Relaxed structures from a DFT study of these cases:
- an N dangling bond (backed by two Si) with added H near the interface of Si3N4 on Si(001)
- an N dangling bond (backed by two Si) near the interface of Si3N4 on Si(001)

They can include metastable forms and reference structures, such as a clean host or a free molecule. Learned potentials proposed many of the starting structures, and made any amorphous part.

A periodic cell (H17N72Si163, net moment 1 μB), relaxed in r2SCAN:
252
Lattice="11.5491 0 0 0 11.5491 0 0.5542 0.4135 28.1478" pbc="T T T"
N 6.826 3.512 0.025
Si 6.539 8.934 0.045
N 11.377 5.008 0.063
N 6.539 10.623 0.128
H 0.071 5.979 0.221
N 4.008 3.929 0.456
N 4.139 0.225 0.574
Si 9.695 0.45 0.787
Si 9.911 4.537 0.97
Si 9.702 8.451 0.974
Si 2.449 3.454 1.131
Si 5.611 3.792 1.21
Si 2.53 11.519 1.236
Si 2.803 7.727 1.333
Si 5.629 11.41 1.411
Si 5.196 7.83 1.555
Si 9.962 2.361 2.214
Si 2.114 5.665 2.342
Si 9.767 6.376 2.369
Si 5.876 5.803 2.506
Si 9.626 10.201 2.478
Si 5.98 1.917 2.575
Si 2.158 9.643 2.582
Si 2.255 1.809 2.702
Si 5.711 9.679 2.932
Si 8.031 2.171 3.718
Si 0.182 6.064 3.703
Si 0.197 2.158 3.791
Si 7.871 6.054 3.766
Si 0.097 9.894 3.771
Si 3.96 5.779 3.887
Si 7.824 9.859 3.952
Si 4.138 1.941 4.053
Si 3.838 9.746 4.224
Si 0.195 4.122 5.116
Si 7.939 4.089 5.114
Si 0.178 7.937 5.147
Si 0.174 0.238 5.198
Si 7.902 0.284 5.222
Si 7.864 7.896 5.235
Si 4.055 3.939 5.303
Si 3.958 7.711 5.32
Si 4.012 0.137 5.494
Si 9.84 4.078 6.517
Si 9.82 0.202 6.601
Si 2.08 4.053 6.574
Si 6.034 4.051 6.558
Si 2.038 7.863 6.623
Si 5.946 7.861 6.595
Si 9.821 7.878 6.554
Si 2.026 0.225 6.695
Si 6.025 0.211 6.68
Si 9.835 2.175 7.919
Si 9.838 5.969 7.938
Si 9.828 9.793 7.949
Si 2.067 2.177 7.997
Si 6.002 2.171 7.981
Si 2.091 5.953 7.979
Si 5.998 5.957 7.952
Si 2.093 9.792 7.98
Si 5.999 9.784 7.968
Si 4.044 2.188 9.307
Si 7.936 2.181 9.318
Si 0.189 5.96 9.342
Si 4.062 5.991 9.302
Si 7.913 5.978 9.312
Si 4.054 9.814 9.305
Si 7.911 9.775 9.338
Si 11.712 2.183 9.353
Si 0.192 9.778 9.351
Si 4.064 0.219 10.608
Si 7.93 0.219 10.607
Si 11.751 0.209 10.628
Si 4.069 4.103 10.7
Si 7.915 4.099 10.716
Si 0.213 7.853 10.744
Si 4.077 7.897 10.704
Si 7.911 7.854 10.732
Si 11.753 4.092 10.751
Si 6.002 0.256 11.941
Si 2.144 0.249 11.956
Si 9.839 11.719 11.973
Si 2.169 4.137 12.083
Si 5.984 4.101 12.091
Si 9.826 4.113 12.092
Si 9.83 7.83 12.103
Si 2.17 7.881 12.098
Si 5.984 7.887 12.119
Si 9.85 2.108 13.276
Si 2.221 2.165 13.329
Si 2.131 9.894 13.318
Si 6.079 9.927 13.323
Si 5.977 2.127 13.374
Si 9.84 9.804 13.353
Si 2.196 5.997 13.581
Si 5.936 5.97 13.567
Si 9.836 5.969 13.584
Si 11.802 2.153 14.548
Si 7.958 2.01 14.628
Si 4.112 10.04 14.552
Si 11.757 9.834 14.69
Si 4.08 2.212 14.801
Si 7.972 9.843 14.764
Si 7.859 5.928 14.935
Si 11.811 6.018 14.945
Si 4.073 5.973 15.105
Si 11.785 0.279 15.906
Si 4.16 8.258 15.976
Si 4.126 0.27 16.109
Si 7.879 3.815 16.066
Si 11.787 3.925 16.069
Si 7.841 7.946 16.189
Si 11.852 8.039 16.235
Si 8.108 11.767 16.159
Si 4.039 3.857 16.554
Si 9.843 3.352 17.219
H 9.738 9.9 17.308
Si 2.08 11.794 17.325
Si 10.096 0.963 17.402
Si 9.793 8.398 17.39
Si 2.357 8.682 17.365
Si 6.128 11.708 17.402
Si 5.94 8.555 17.481
Si 6.189 3.245 17.643
Si 1.869 3.374 17.702
N 6.079 10.151 18.217
N 1.973 10.255 18.21
N 1.734 1.688 18.349
N 6.272 1.576 18.446
N 2.811 7.406 18.488
N 5.681 7.373 18.726
N 9.768 4.115 18.831
H 6.445 6.719 18.866
H 11.663 7.263 18.881
N 6.644 4.346 18.958
N 1.331 4.473 19.003
H 6.762 10.099 18.982
N 10.677 0.656 19.065
N 4.019 5.096 19.44
Si 4.21 6.822 19.384
Si 1.429 7.372 19.528
Si 0.681 1.317 19.716
Si 8.217 4.057 19.678
Si 11.28 4.21 19.743
Si 9.747 8.687 19.726
Si 1.224 10.132 19.805
N 11.108 9.728 19.924
Si 6.401 1.667 20.205
Si 5.363 4.277 20.189
Si 2.467 4.921 20.267
N 8.676 10.046 20.272
Si 10.081 11.09 20.263
N 11.78 2.725 20.505
N 1.866 8.778 20.48
N 7.806 2.59 20.589
N 5.083 2.679 20.684
N 1.443 11.592 20.734
N 1.757 6.369 20.819
H 3.94 10.214 20.848
N 9.163 7.667 21.029
N 8.391 4.976 21.129
N 4.204 7.144 21.184
N 10.952 4.97 21.283
H 5.938 8.467 21.295
N 5.968 0.533 21.493
Si 2.644 7.737 21.526
H 6.533 5.711 21.644
N 5.774 5.042 21.686
Si 9.586 6.074 21.718
Si 8.225 9.102 21.686
N 3.063 4.363 21.801
N 6.502 9.155 21.795
N 3.91 10.414 21.849
Si 11.178 3.323 21.971
Si 8.284 3.498 21.997
Si 4.861 1.77 22.137
Si 4.285 5.67 22.212
Si 2.566 11.497 22.172
N 3.143 1.566 22.326
Si 5.624 10.558 22.289
N 9.733 2.638 22.392
H 11.52 8.766 22.484
Si 2.477 3.086 22.808
H 10.949 11.507 22.814
N 11.267 7.943 23.023
N 0.789 2.962 23.142
N 2.394 8.077 23.099
N 8.888 9.454 23.289
N 9.303 6.344 23.456
N 7.979 3.747 23.714
N 5.404 2.014 23.801
N 2.032 10.835 23.757
N 10.833 11.461 23.829
N 8.177 0.889 23.882
Si 9.075 2.348 23.926
N 4.199 5.927 23.91
Si 1.082 7.416 23.896
Si 9.795 8.023 23.855
N 1.341 5.774 24.048
N 5.981 10.815 24.003
Si 9.174 11.022 24.198
H 4.377 7.9 24.275
Si 2.628 9.254 24.294
Si 6.541 0.859 24.447
N 3.036 3.506 24.356
H 0.563 5.25 24.432
Si 8.376 5.26 24.491
Si 2.796 5.186 24.726
N 4.255 8.816 24.695
Si 11.97 2.719 24.793
Si 0.754 11.517 24.765
N 7.031 6.253 24.884
Si 5.475 5.611 25.011
N 10.269 2.469 25.069
Si 4.426 2.772 25.052
N 1.37 8.421 25.295
Si 5.518 9.752 25.291
N 1.267 1.463 25.513
N 10.083 8.36 25.573
N 5.201 4.111 25.778
N 11.937 4.066 25.851
N 8.785 10.803 25.88
N 9.094 4.824 26.025
N 11.882 10.689 26.148
N 6.547 0.988 26.191
Si 10.309 3.682 26.245
N 3.894 1.706 26.3
N 6.959 8.81 26.285
Si 11.646 9.012 26.261
Si 6.753 7.045 26.438
Si 8.799 9.188 26.367
N 2.787 5.326 26.465
N 4.727 10.557 26.541
N 5.173 6.495 26.557
Si 2.275 1.697 26.924
Si 5.009 0.62 27.001
H 4.008 10.021 27.008
Si 7.978 11.919 27.034
Si 1.39 4.556 27.126
Si 4.412 5.044 27.057
H 10.325 3.241 27.64
Si 8.563 5.05 27.683
N 7.778 6.554 27.68
Si 11.98 11.058 27.823
N 9.011 1.322 27.893
N 2.031 3.169 27.918
H 2.978 8.33 28.05
N 11.587 9.228 28.03
N 2.017 11.872 27.994
H 7.715 2.956 28.12
H 8.357 7.286 28.082
N 8.82 8.974 28.078

A periodic cell (H17N72Si163, charge -1), relaxed in r2SCAN:
252
Lattice="11.5491 0 0 0 11.5491 0 0.5542 0.4135 28.1478" pbc="T T T"
N 6.867 3.529 0.032
Si 6.566 8.946 0.032
N 11.408 5.025 0.095
N 6.565 10.634 0.124
H 0.112 5.99 0.271
N 4.041 3.935 0.464
N 4.162 0.223 0.572
Si 9.719 0.458 0.795
Si 9.925 4.558 0.974
Si 9.722 8.469 0.967
Si 2.483 3.458 1.14
Si 5.643 3.798 1.212
Si 2.553 11.518 1.234
Si 2.817 7.724 1.325
Si 5.651 11.411 1.409
Si 5.214 7.834 1.54
Si 9.968 2.369 2.216
Si 2.127 5.662 2.342
Si 9.771 6.39 2.373
Si 5.885 5.809 2.506
Si 9.633 10.205 2.482
Si 5.993 1.915 2.575
Si 2.166 9.637 2.574
Si 2.268 1.805 2.702
Si 5.717 9.676 2.927
Si 8.036 2.162 3.724
Si 0.184 6.056 3.699
Si 0.201 2.148 3.787
Si 7.874 6.051 3.769
Si 0.1 9.883 3.766
Si 3.967 5.772 3.886
Si 7.826 9.848 3.951
Si 4.146 1.93 4.054
Si 3.841 9.734 4.219
Si 0.181 4.108 5.109
Si 7.927 4.08 5.116
Si 0.166 7.926 5.141
Si 0.164 0.224 5.193
Si 7.891 0.27 5.226
Si 7.851 7.886 5.241
Si 4.045 3.928 5.3
Si 3.948 7.7 5.318
Si 4.003 0.122 5.493
Si 9.826 4.06 6.517
Si 9.807 0.181 6.601
Si 2.06 4.031 6.563
Si 6.018 4.032 6.561
Si 2.019 7.848 6.613
Si 5.929 7.839 6.599
Si 9.808 7.86 6.553
Si 2.01 0.203 6.689
Si 6.01 0.187 6.686
Si 9.808 2.152 7.918
Si 9.81 5.95 7.937
Si 5.973 2.148 7.982
Si 2.034 2.154 7.987
Si 2.049 5.933 7.958
Si 5.964 5.933 7.96
Si 2.063 9.768 7.976
Si 5.968 9.756 7.975
Si 9.803 9.77 7.952
Si 4.002 2.157 9.296
Si 7.905 2.152 9.319
Si 7.884 5.95 9.313
Si 11.708 5.934 9.339
Si 4.002 5.958 9.284
Si 7.881 9.741 9.34
Si 4.015 9.776 9.307
Si 11.682 2.152 9.352
Si 11.713 9.747 9.354
Si 4.011 0.187 10.596
Si 7.886 0.184 10.604
Si 11.71 0.177 10.63
Si 3.991 4.074 10.681
Si 7.876 4.069 10.717
Si 11.711 4.063 10.746
Si 4.008 7.846 10.698
Si 7.87 7.821 10.74
Si 11.722 7.819 10.749
Si 5.944 0.225 11.922
Si 2.099 0.206 11.962
Si 5.907 4.089 12.042
Si 9.792 11.672 11.97
Si 2.107 4.083 12.102
Si 9.792 4.074 12.095
Si 2.113 7.834 12.125
Si 5.913 7.829 12.095
Si 9.792 7.787 12.113
Si 5.877 2.131 13.311
Si 9.802 2.06 13.268
Si 2.065 9.857 13.337
Si 5.97 9.867 13.271
Si 2.141 2.105 13.357
Si 9.792 9.761 13.363
Si 2.132 5.936 13.608
Si 5.878 5.918 13.559
Si 9.798 5.921 13.598
Si 7.847 2.02 14.527
Si 11.722 2.023 14.596
Si 4.043 10.023 14.57
Si 7.85 9.739 14.674
Si 11.702 9.789 14.729
Si 4.025 2.196 14.793
Si 7.804 5.842 14.923
Si 11.755 5.928 14.999
Si 4.024 5.936 15.115
Si 7.861 11.72 15.915
Si 4.106 8.232 15.984
Si 11.634 11.738 16.037
Si 4.016 0.277 16.124
Si 7.881 3.737 16.08
Si 11.714 3.789 16.099
Si 7.765 7.866 16.143
Si 11.824 7.985 16.26
Si 4.002 3.823 16.564
H 9.595 9.786 17.121
Si 9.679 0.66 17.313
Si 9.802 3.128 17.298
Si 9.722 8.303 17.325
Si 2 0.262 17.407
Si 2.345 8.699 17.413
Si 6.04 11.701 17.38
Si 5.903 8.528 17.467
Si 6.178 3.22 17.639
Si 1.831 3.33 17.719
N 6.087 10.131 18.177
N 2.096 10.266 18.269
N 6.282 1.55 18.448
N 1.71 1.683 18.461
N 2.764 7.439 18.55
N 5.644 7.366 18.733
H 6.376 6.663 18.807
N 9.807 4.005 18.864
N 6.652 4.335 18.94
N 1.332 4.555 18.906
H 11.583 7.166 18.904
H 6.825 10.099 18.891
N 4.008 5.09 19.442
Si 4.168 6.823 19.406
Si 9.981 11.194 19.43
Si 1.347 7.336 19.548
N 11.127 9.837 19.455
Si 9.806 8.728 19.633
Si 8.235 4.055 19.67
Si 11.339 4.235 19.749
Si 1.224 10.165 19.812
N 10.725 0.971 19.989
Si 0.763 1.388 20.005
Si 6.423 1.683 20.212
Si 5.369 4.292 20.183
N 8.771 10.108 20.165
Si 2.448 4.872 20.271
N 7.805 2.63 20.62
N 1.647 8.739 20.554
N 5.098 2.693 20.688
N 0.614 2.968 20.666
N 1.748 6.331 20.823
N 1.602 11.548 20.817
H 3.998 10.216 20.892
N 9.284 7.756 20.998
N 8.397 5.04 21.088
H 6.127 8.639 21.075
N 4.163 7.171 21.184
N 10.953 5.055 21.263
N 6 0.56 21.507
Si 2.585 7.724 21.528
H 6.54 5.762 21.603
Si 8.354 9.223 21.609
N 5.783 5.091 21.663
Si 9.599 6.139 21.674
N 3.099 4.379 21.823
N 6.626 9.214 21.753
N 3.996 10.39 21.898
Si 11.264 3.457 22.021
Si 8.321 3.569 21.984
Si 4.891 1.795 22.15
Si 4.292 5.701 22.206
Si 2.657 11.477 22.219
Si 5.707 10.573 22.289
N 3.185 1.573 22.38
N 9.801 2.762 22.383
H 11.599 8.755 22.47
Si 2.507 3.104 22.829
H 11.028 11.594 22.8
N 11.317 7.976 23.055
N 2.424 8.075 23.119
N 0.825 3.035 23.222
N 8.966 9.532 23.25
N 9.302 6.408 23.419
N 8.005 3.798 23.704
N 5.453 2.036 23.814
Si 9.824 8.076 23.828
N 2.108 10.838 23.81
N 10.9 11.522 23.81
N 8.233 0.938 23.864
Si 9.121 2.407 23.897
N 4.228 5.945 23.917
Si 1.114 7.43 23.932
N 6.058 10.825 24.005
N 1.365 5.788 24.09
H 4.444 7.921 24.244
Si 9.238 11.075 24.178
Si 2.679 9.249 24.312
Si 6.597 0.883 24.439
N 3.084 3.525 24.376
H 0.595 5.264 24.49
Si 8.401 5.315 24.469
Si 2.832 5.199 24.739
N 4.31 8.819 24.7
Si 11.988 2.738 24.839
Si 0.809 11.535 24.769
N 7.052 6.29 24.886
Si 5.502 5.633 25.014
N 10.282 2.499 25.081
Si 4.472 2.793 25.061
N 1.418 8.429 25.331
Si 5.565 9.77 25.282
N 1.297 1.481 25.538
N 10.109 8.386 25.559
N 5.245 4.133 25.792
N 11.95 4.079 25.904
N 8.824 10.833 25.861
N 9.118 4.879 26.012
N 11.894 10.71 26.145
N 6.586 1.005 26.189
Si 10.311 3.716 26.249
N 3.933 1.727 26.312
N 6.994 8.834 26.284
Si 11.673 9.03 26.259
Si 6.777 7.068 26.439
Si 8.832 9.219 26.352
N 2.819 5.335 26.485
N 4.764 10.573 26.529
N 5.202 6.514 26.571
Si 2.313 1.714 26.934
Si 5.045 0.632 26.996
H 4.04 10.037 26.986
Si 8.011 11.934 27.028
Si 4.447 5.059 27.066
Si 1.422 4.573 27.154
H 10.267 3.26 27.637
Si 8.589 5.08 27.675
N 7.795 6.579 27.691
Si 12.004 11.074 27.819
N 9.036 1.328 27.905
N 2.063 3.179 27.937
H 2.987 8.321 28.044
N 11.611 9.246 28.031
N 2.044 11.881 27.994
H 7.759 2.974 28.122
H 8.393 7.309 28.07
N 8.849 8.996 28.065

A periodic cell (H17N72Si163, net moment 1 μB), relaxed in r2SCAN:
252
Lattice="11.5491 0 0 0 11.5491 0 0.5542 0.4135 28.1478" pbc="T T T"
N 6.861 3.488 0.046
Si 6.592 8.906 0.042
N 11.416 4.985 0.083
H 0.067 5.972 0.193
N 6.609 10.596 0.167
N 4.04 3.9 0.469
N 4.178 0.197 0.583
Si 9.74 0.422 0.807
Si 9.944 4.506 0.969
Si 9.754 8.429 0.977
Si 2.477 3.436 1.132
Si 5.637 3.769 1.219
Si 2.569 11.504 1.237
Si 2.823 7.714 1.324
Si 5.665 11.38 1.417
Si 5.22 7.816 1.547
Si 9.978 2.339 2.233
Si 2.129 5.654 2.339
Si 9.783 6.352 2.376
Si 5.885 5.789 2.507
Si 9.641 10.171 2.496
Si 5.997 1.893 2.586
Si 2.169 9.624 2.583
Si 2.273 1.795 2.709
Si 5.717 9.652 2.943
Si 8.039 2.158 3.73
Si 0.193 6.045 3.7
Si 0.212 2.142 3.796
Si 7.877 6.043 3.764
Si 0.105 9.884 3.773
Si 3.966 5.769 3.887
Si 7.824 9.847 3.957
Si 4.149 1.931 4.059
Si 3.838 9.739 4.227
Si 0.186 4.11 5.117
Si 7.927 4.081 5.118
Si 0.166 7.926 5.142
Si 0.166 0.226 5.204
Si 7.893 0.273 5.23
Si 7.851 7.883 5.24
Si 4.043 3.93 5.306
Si 3.949 7.699 5.322
Si 4 0.126 5.502
Si 9.827 4.072 6.515
Si 9.805 7.876 6.549
Si 9.806 0.194 6.603
Si 2.063 4.046 6.57
Si 6.018 4.048 6.56
Si 2.016 7.866 6.613
Si 5.929 7.856 6.598
Si 2.009 0.221 6.697
Si 6.009 0.202 6.685
Si 9.805 2.168 7.917
Si 9.805 5.969 7.93
Si 2.034 2.175 7.995
Si 5.968 2.166 7.979
Si 2.048 5.953 7.96
Si 5.957 5.951 7.958
Si 2.06 9.789 7.977
Si 5.966 9.776 7.975
Si 9.8 9.789 7.95
Si 4.004 2.191 9.301
Si 7.899 2.182 9.311
Si 11.675 2.185 9.349
Si 4 5.997 9.284
Si 7.881 5.982 9.302
Si 11.698 5.968 9.331
Si 4.011 9.807 9.303
Si 7.88 9.771 9.339
Si 11.705 9.778 9.351
Si 4.005 0.219 10.594
Si 7.878 0.221 10.599
Si 11.705 0.213 10.624
Si 3.987 4.116 10.68
Si 7.863 4.103 10.701
Si 11.691 4.101 10.736
Si 4.004 7.888 10.697
Si 7.868 7.852 10.731
Si 11.719 7.854 10.741
Si 5.936 0.265 11.92
Si 2.09 0.249 11.957
Si 9.785 0.184 11.963
Si 5.91 4.148 12.039
Si 2.087 4.134 12.078
Si 9.767 4.129 12.086
Si 9.79 7.829 12.104
Si 2.105 7.878 12.119
Si 5.915 7.875 12.085
Si 9.775 2.125 13.268
Si 2.113 2.165 13.33
Si 5.846 2.183 13.289
Si 9.794 9.817 13.331
Si 2.061 9.904 13.33
Si 5.978 9.907 13.269
Si 2.121 5.977 13.588
Si 5.88 5.982 13.559
Si 9.788 5.972 13.596
Si 7.805 2.107 14.519
Si 11.704 2.118 14.592
Si 4.047 10.04 14.56
Si 7.874 9.814 14.67
Si 11.682 9.853 14.711
Si 3.987 2.268 14.764
Si 7.803 5.974 14.942
Si 11.75 5.975 14.983
Si 4.012 5.963 15.087
Si 7.802 0.243 15.905
Si 3.987 0.334 16.042
Si 11.6 0.27 16
Si 7.82 3.849 16.048
Si 4.089 8.223 15.95
Si 11.765 3.86 16.14
Si 7.8 8.012 16.207
Si 11.807 8.037 16.214
Si 3.996 3.881 16.56
Si 9.625 0.885 17.213
Si 9.76 3.322 17.227
Si 1.997 11.785 17.334
Si 9.787 8.344 17.425
Si 2.321 8.692 17.368
Si 5.969 11.784 17.355
Si 5.855 8.597 17.45
H 9.78 9.893 17.531
Si 6.152 3.296 17.644
Si 1.898 3.316 17.793
N 2.063 10.249 18.143
N 5.97 10.219 18.136
N 1.832 1.647 18.413
N 6.243 1.617 18.41
N 2.628 7.392 18.475
H 11.628 6.465 18.588
N 5.528 7.51 18.749
N 9.735 4.094 18.816
N 6.615 4.381 18.959
N 1.339 4.363 19.099
H 5.538 10.217 19.059
H 6.345 7.093 19.186
Si 9.873 11.2 19.218
Si 1.098 7.248 19.333
N 11.499 11.371 19.349
N 3.961 5.123 19.43
Si 4.075 6.866 19.391
Si 8.192 4.093 19.68
Si 11.261 4.084 19.732
Si 10.084 8.48 19.746
N 11.779 8.697 19.731
Si 1.31 10.147 19.834
Si 0.932 1.156 19.891
Si 6.416 1.705 20.193
Si 5.318 4.309 20.189
N 9.253 9.976 20.234
Si 2.412 5.014 20.311
N 11.639 2.526 20.438
N 2.577 9.184 20.5
N 7.835 2.61 20.55
N 5.095 2.7 20.688
N 1.672 6.53 20.75
H 3.394 9.743 20.8
H 6.288 8.827 20.883
N 1.705 11.552 20.938
N 9.31 7.615 21.037
N 8.418 4.975 21.145
N 4.173 7.098 21.184
N 10.99 4.855 21.274
N 6.09 0.59 21.492
Si 2.661 7.825 21.453
H 6.507 5.732 21.645
Si 8.487 9.146 21.623
N 6.778 9.317 21.628
N 5.765 5.043 21.692
Si 9.656 6.019 21.738
N 3.016 4.441 21.827
Si 11.195 3.201 21.947
Si 8.314 3.476 21.99
Si 4.932 1.758 22.159
Si 4.28 5.694 22.224
N 4.132 10.492 22.186
Si 5.769 10.594 22.304
Si 2.799 11.481 22.315
N 3.233 1.621 22.383
N 9.735 2.575 22.393
H 11.59 8.796 22.583
Si 2.524 3.103 22.815
H 11.076 11.437 22.844
N 0.828 2.925 23.122
N 11.343 7.934 23.055
N 2.44 8.1 23.068
N 9.018 9.45 23.278
N 9.378 6.316 23.473
N 8.022 3.744 23.714
N 5.476 1.966 23.841
N 10.905 11.455 23.847
N 8.253 0.882 23.934
Si 9.111 2.347 23.942
N 4.241 5.928 23.932
Si 1.173 7.43 23.914
Si 9.873 8 23.874
N 2.116 10.855 23.867
N 6.221 10.742 24.046
N 1.4 5.782 24.064
Si 9.247 11.012 24.217
H 4.473 7.894 24.263
Si 2.75 9.275 24.257
N 3.077 3.509 24.372
H 0.602 5.266 24.412
Si 6.623 0.819 24.488
Si 8.422 5.25 24.496
Si 2.843 5.187 24.744
N 4.341 8.775 24.75
Si 12.02 2.715 24.784
Si 0.816 11.504 24.802
N 7.081 6.245 24.898
Si 5.521 5.599 25.02
N 10.32 2.478 25.067
Si 4.471 2.75 25.052
N 1.464 8.425 25.31
Si 5.611 9.731 25.286
N 1.293 1.467 25.546
N 10.15 8.332 25.596
N 5.245 4.094 25.784
N 11.987 4.068 25.848
N 8.856 10.779 25.906
N 9.129 4.807 26.039
N 6.609 0.981 26.235
Si 10.363 3.682 26.243
N 11.906 10.681 26.181
N 3.936 1.696 26.319
N 7.031 8.782 26.32
Si 11.728 8.994 26.265
Si 8.871 9.164 26.384
N 2.834 5.317 26.49
Si 6.806 7.021 26.458
N 4.816 10.541 26.543
N 5.232 6.467 26.586
Si 2.314 1.689 26.932
H 4.041 10.02 26.931
Si 5.057 0.606 27.001
Si 1.433 4.546 27.129
Si 4.459 5.021 27.064
Si 8.035 11.893 27.053
H 10.377 3.233 27.64
Si 8.596 5.023 27.691
N 7.819 6.528 27.716
Si 12.028 11.031 27.846
N 9.064 1.303 27.918
N 2.061 3.157 27.933
H 2.998 8.312 28.043
N 2.055 11.864 28.009
H 7.737 2.929 28.123
H 8.423 7.257 28.086
N 8.877 8.944 28.097
N 11.653 9.201 28.056
